Computed properties of Sr2AgCuSe4 (C2/m)

This crystal was modelled from Sr2AgCuO4 (C2/m; itself a constructed crystal) by replacing O by Se.

We optimised the atoms and lattice with plane-wave PBEsol in our DFT code, keeping the symmetry. We then ran the hybrid HSE06 (our DFT code) and TASK (VASP) on the result. For comparison we relaxed it with the machine-learned potential MACE-MPA-0.

Computing times, on virtual CPUs of a shared AMD EPYC server
Method | k-points | One run
PBEsol (our DFT code) | 4×4×6 | 48 s on 1 CPU
TASK (VASP) | 4×4×6 | not given
r2SCAN (VASP) | 4×4×6 | not given
HSE06 (our DFT code) | 2×2×4 | 54 s on 1 CPU
HSE12 (VASP) | 2×2×4 | not given
MACE-MPA-0 | n/a | under 1 s on 1 CPU
One run is the wall time to compute the 8-atom cell from scratch, at fixed geometry with those k-points, plus any analysis of its bands, orbitals and charges, which differs between methods.

A machine-learned potential finds that this structure, once disturbed, distorts and gains at least 23 meV per atom. TASK is a meta-GGA for band gaps, whose exchange depends strongly on the kinetic energy density, with LDA correlation.

The crystal is monoclinic (C2/m). Its primitive cell in fractional coordinates:
a, b, c = 7.121, 7.121, 4.354 Å; α, β, γ = 90.51°, 90.51°, 108.6°
Se 0.7078 0.2922 0
Se 0.2922 0.7078 0
Se 0.2512 0.2512 0.7
Se 0.7488 0.7488 0.3
Cu 0.5 0.5 0
Sr 0 0.5 0.5
Sr 0.5 0 0.5
Ag 0 0 0

Sr has 6 Se at 3.02 to 3.07 Å; Cu has 4 Se at 2.40 to 2.43 Å.

Property | Method and value
Band gap (eV) | PBEsol gives 0.00, HSE06 gives 0.55, TASK gives 0.16
Formation energy (eV/atom) | PBEsol gives −0.937, MACE-MPA-0 gives −0.951
Volume per atom (Å³) | PBEsol gives 26.15, MACE-MPA-0 gives 27.56
Bulk modulus (GPa) | PBEsol gives 42, MACE-MPA-0 gives 36
Shear modulus (GPa) | PBEsol gives 13, MACE-MPA-0 gives 10
Debye temperature from elasticity (K) | PBEsol gives 175, MACE-MPA-0 gives 160
Highest TO phonon at Γ (cm⁻¹) | PBEsol gives 237, MACE-MPA-0 gives 233

It has no band gap in PBEsol.

At 0 K, PBEsol finds a vibration that is very soft or unstable, though r2SCAN in the program VASP finds no imaginary vibration at the zone centre.